Relaxed surfaces of SrDy2O4 (Fd-3m)

Miller indices refer to the conventional cell with roughly a = 9.8 Å. A slab's termination, or an adsorbate's site, needn't be the most stable one. Unless it was free, the lattice is the bulk crystal's, which may come from another functional.

A (100) slab (24 Dy, 48 O and 12 Sr atoms), relaxed in r2SCAN with the first 30 atoms held:
84
Lattice="6.9111 0 0 0 13.8222 0 0 0 30.0606" pbc="T T F"
Sr 3.456 5.183 12.587
Sr 3.456 12.094 12.587
O 1.494 1.728 13.643
O 5.418 1.728 13.643
O 1.494 8.639 13.643
O 5.418 8.639 13.643
Dy 0 0 13.809
Dy 0 3.456 13.809
Dy 0 6.911 13.809
Dy 0 10.367 13.809
O 1.494 5.183 13.974
O 5.418 5.183 13.974
O 1.494 12.094 13.974
O 5.418 12.094 13.974
Sr 3.456 1.728 15.03
Sr 3.456 8.639 15.03
O 0 3.69 16.086
O 0 6.677 16.086
O 0 10.601 16.086
O 0 13.588 16.086
Dy 1.728 5.183 16.252
Dy 5.183 5.183 16.252
Dy 1.728 12.094 16.252
Dy 5.183 12.094 16.252
O 3.456 3.69 16.418
O 3.456 6.677 16.418
O 3.456 10.601 16.418
O 3.456 13.588 16.418
Sr 0 1.728 17.474
Sr 0 8.639 17.474
Sr 0 2.907 8.428
O 1.927 4.969 8.793
O 4.984 4.969 8.793
O 2.072 12.051 8.903
O 4.84 12.051 8.903
Dy 3.456 6.862 9.035
Dy 3.456 10.332 9.008
Dy 3.456 13.688 9.027
O 1.94 1.727 9.065
O 4.971 1.727 9.065
Dy 3.456 3.459 9.118
O 2.038 8.509 9.15
O 4.873 8.509 9.15
Sr 0 5.575 10.036
Sr 0 12.049 9.998
O 3.456 0.227 11.187
O 3.456 7.083 11.191
O 3.456 10.134 11.198
O 0 3.215 11.306
O 3.456 3.172 11.261
Dy 1.706 8.673 11.333
Dy 5.205 8.673 11.333
Dy 1.706 1.681 11.368
Dy 5.205 1.681 11.368
O 0 0.21 11.544
O 0 10.158 11.543
O 0 7.215 11.604
O 1.958 5.18 18.531
O 4.954 5.18 18.531
O 1.961 12.095 18.534
O 4.95 12.095 18.534
Dy 3.456 6.87 18.749
Dy 3.456 10.385 18.66
Dy 3.456 13.801 18.663
O 1.962 1.681 18.841
O 4.949 1.681 18.841
Dy 3.456 3.496 18.752
O 1.963 8.684 18.843
O 4.948 8.684 18.843
Sr 0 5.184 20.023
Sr 0 12.092 19.968
O 3.456 3.041 20.933
O 3.456 7.322 20.932
O 3.456 0.135 20.996
Dy 1.671 1.73 20.993
Dy 5.24 1.73 20.993
O 0 3.074 21.047
Dy 1.672 8.634 20.994
Dy 5.239 8.634 20.994
O 3.456 10.23 20.997
O 0 7.291 21.05
O 0 0.23 21.329
O 0 10.135 21.33
Sr 3.456 12.093 22.201

A (311) slab (32 Dy, 64 O and 16 Sr atoms), relaxed in r2SCAN:
112
Lattice="11.9703 0 0 3.9901 13.2337 0 0 0 27.1876" pbc="T T F"
Dy 7.242 6.817 7.741
O 8.07 5.093 8.411
O 8.884 7.807 8.398
O 8.23 1.32 8.47
O 11.14 10.86 8.455
O 3.105 8.131 8.64
O 2.069 4.798 8.705
O 1.05 1.46 8.801
Sr 10.629 1.985 8.82
Sr 12.775 8.999 8.814
O 4.091 11.412 8.879
Dy 2.787 2.706 9.234
Dy 3.717 6.103 9.181
O 5.824 7.25 9.202
Dy 4.774 9.412 9.231
Dy 12.152 12.566 9.292
Dy 5.868 12.731 9.293
Sr 7.029 3.11 9.426
Dy 9.906 6.033 9.373
Sr 9.183 10.007 9.445
O 3.706 0.733 9.662
O 4.686 4.057 9.814
O 6.753 10.567 9.819
O 10.881 4.152 10.059
O 11.754 7.071 10.053
O 10.092 0.331 10.39
O 13.216 10.675 10.387
Dy 12.886 5.129 10.584
Dy 15.055 11.706 10.898
O 2.108 3.282 11.216
O 2.966 6.114 11.192
O 4.301 9.694 11.296
O 5.161 12.618 11.332
O 11.277 12.824 11.307
O 9.203 6.259 11.362
Sr 4.957 0.312 11.645
O 8.119 2.961 11.625
Sr 6.906 6.949 11.578
O 10.145 9.572 11.68
Dy 4.021 4.224 12.005
Dy 6.177 10.751 12.041
Dy 8.979 0.889 12.228
Dy 9.944 4.197 12.19
Dy 10.984 7.536 12.2
Dy 12.003 10.821 12.238
Sr 0.885 1.534 12.318
Sr 2.942 8.138 12.51
O 11.827 5.45 12.599
O 4.988 2.383 12.885
O 5.837 5.276 12.918
O 13.824 12.071 12.85
O 10.64 2.244 13.02
O 12.67 8.766 13.024
O 7.069 8.878 12.994
O 7.966 11.773 12.963
Dy 6.937 3.342 13.537
Dy 9.024 9.892 13.65
O 7.995 1.461 14.224
O 8.891 4.356 14.194
O 3.29 4.468 14.163
O 5.32 10.989 14.168
O 2.136 1.162 14.337
O 10.124 7.958 14.27
O 10.973 10.851 14.303
O 4.134 7.784 14.588
Sr 13.018 5.096 14.678
Dy 3.957 2.413 14.949
Sr 15.075 11.7 14.87
Dy 4.977 5.698 14.987
Dy 6.016 9.037 14.998
Dy 6.982 12.344 14.96
Dy 9.784 2.483 15.147
Dy 11.94 9.009 15.182
O 5.815 3.662 15.507
Sr 11.003 12.922 15.543
Sr 9.054 6.285 15.61
O 7.842 10.273 15.563
O 6.758 6.975 15.826
O 4.684 0.41 15.88
O 10.799 0.616 15.856
O 11.659 3.54 15.891
O 12.995 7.12 15.996
O 13.853 9.951 15.972
Dy 0.906 1.528 16.289
Dy 3.074 8.105 16.604
O 2.744 2.559 16.8
O 5.869 12.902 16.798
O 4.206 6.163 17.135
O 5.08 9.081 17.128
O 9.207 2.667 17.369
O 11.274 9.176 17.373
O 12.254 12.501 17.525
Sr 6.778 3.227 17.742
Dy 6.055 7.2 17.815
Sr 8.932 10.124 17.762
Dy 10.093 0.502 17.895
Dy 3.809 0.668 17.896
Dy 11.186 3.821 17.957
O 10.137 5.983 17.986
Dy 12.243 7.131 18.006
Dy 13.174 10.527 17.954
O 11.869 1.822 18.309
Sr 3.186 4.235 18.374
Sr 5.332 11.249 18.368
O 14.91 11.774 18.386
O 12.856 5.102 18.548
O 13.891 8.436 18.483
O 4.82 2.374 18.733
O 7.73 11.913 18.718
O 7.076 5.427 18.789
O 7.891 8.141 18.776
Dy 8.718 6.417 19.446

A (100) slab (12 Dy, 24 O and 6 Sr atoms), relaxed in r2SCAN with the first 14 atoms held:
42
Lattice="6.9111 0 0 0 6.9111 0 0 0 29.0045" pbc="T T F"
O 3.69 3.456 12.587
O 6.677 3.456 12.587
Dy 5.183 1.728 12.753
Dy 5.183 5.183 12.753
O 3.69 0 12.918
O 6.677 0 12.918
Sr 1.728 3.456 13.974
O 5.183 1.494 15.03
O 5.183 5.418 15.03
Dy 0 0 15.196
Dy 3.456 0 15.196
O 1.728 1.494 15.362
O 1.728 5.418 15.362
Sr 5.183 3.456 16.418
O 0.354 0 7.921
O 3.102 0 7.921
Dy 1.728 1.709 7.971
Dy 1.728 5.202 7.971
O 0.307 3.456 8.079
O 3.149 3.456 8.079
Sr 5.183 0 8.953
O 1.728 1.989 10.168
Dy 3.49 3.456 10.244
Dy 6.877 3.456 10.244
O 1.728 4.922 10.168
O 5.183 1.926 10.532
O 5.183 4.985 10.532
Sr 1.728 0 11.421
O 0.267 0 17.544
O 3.189 0 17.544
Dy 1.728 1.707 17.586
Dy 1.728 5.204 17.586
O 0.241 3.456 17.837
O 3.214 3.456 17.837
Sr 5.183 0 18.868
O 1.728 1.961 19.99
Dy 3.526 3.456 19.963
Dy 6.841 3.456 19.963
O 1.728 4.951 19.99
O 5.183 2.023 20.137
O 5.183 4.888 20.137
Sr 1.728 0 21.14

A (211) slab (24 Dy, 48 O and 12 Sr atoms), relaxed in r2SCAN with the first 34 atoms held:
84
Lattice="6.9111 0 0 0 16.9286 0 0 0 27.3703" pbc="T T F"
Sr 5.183 0.705 11.69
Dy 1.728 2.821 11.69
Sr 5.183 4.938 11.69
O 5.183 7.34 11.69
Dy 5.183 11.286 11.69
O 5.183 15.231 11.69
O 1.728 7.149 11.961
O 3.69 12.792 12.552
O 6.677 12.792 12.552
Dy 0 8.464 12.688
Dy 3.456 8.464 12.688
O 0.234 4.137 12.823
O 3.221 4.137 12.823
O 5.183 9.779 13.415
O 1.728 1.698 13.685
Dy 1.728 5.643 13.685
O 1.728 9.588 13.685
Sr 1.728 11.991 13.685
Dy 5.183 14.107 13.685
Sr 1.728 16.223 13.685
O 5.183 1.506 13.956
O 0.234 7.149 14.547
O 3.221 7.149 14.547
Dy 0 2.821 14.683
Dy 3.456 2.821 14.683
O 3.69 15.422 14.818
O 6.677 15.422 14.818
O 1.728 4.137 15.41
Dy 5.183 0 15.68
O 5.183 3.945 15.68
Sr 5.183 6.348 15.68
Dy 1.728 8.464 15.68
Sr 5.183 10.58 15.68
O 5.183 12.983 15.68
Sr 5.183 16.276 7.807
O 5.183 1.569 7.891
Dy 1.728 14.013 7.913
O 1.728 1.457 8.037
O 0.272 15.286 8.625
O 3.184 15.286 8.625
Dy 3.487 2.689 8.796
Dy 6.879 2.689 8.796
O 0.13 7.934 8.847
O 3.326 7.934 8.847
Sr 1.728 6.413 9.547
Sr 1.728 9.709 9.489
O 5.183 3.812 9.616
O 1.728 12.918 9.581
O 1.728 3.871 9.67
Dy 1.728 16.903 9.654
Dy 5.183 8.427 9.755
O 5.183 12.88 9.978
O 0.258 1.407 10.551
O 3.197 1.407 10.551
Dy 3.492 13.998 10.755
Dy 6.875 13.998 10.755
O 3.669 9.871 10.953
O 6.698 9.871 10.953
O 1.728 15.389 11.337
O 1.728 12.743 15.972
O 3.663 1.598 16.596
O 6.703 1.598 16.596
O 0.194 9.642 16.804
O 3.262 9.642 16.804
Dy 3.476 14.121 16.782
Dy 6.891 14.121 16.782
O 1.728 15.364 17.338
O 5.183 15.517 17.351
Dy 5.183 2.86 17.545
Sr 1.728 0.599 17.63
Sr 1.728 4.885 17.681
O 1.728 7.254 17.787
Dy 1.728 11.423 17.764
O 5.183 6.946 18.211
O 0.02 12.555 18.369
O 3.436 12.555 18.369
Dy 0.024 8.617 18.626
Dy 3.431 8.617 18.626
O 3.758 4.142 18.8
O 6.609 4.142 18.8
O 1.728 9.682 19.386
Dy 5.183 5.377 19.56
O 5.183 9.514 19.569
Sr 5.183 11.906 19.654
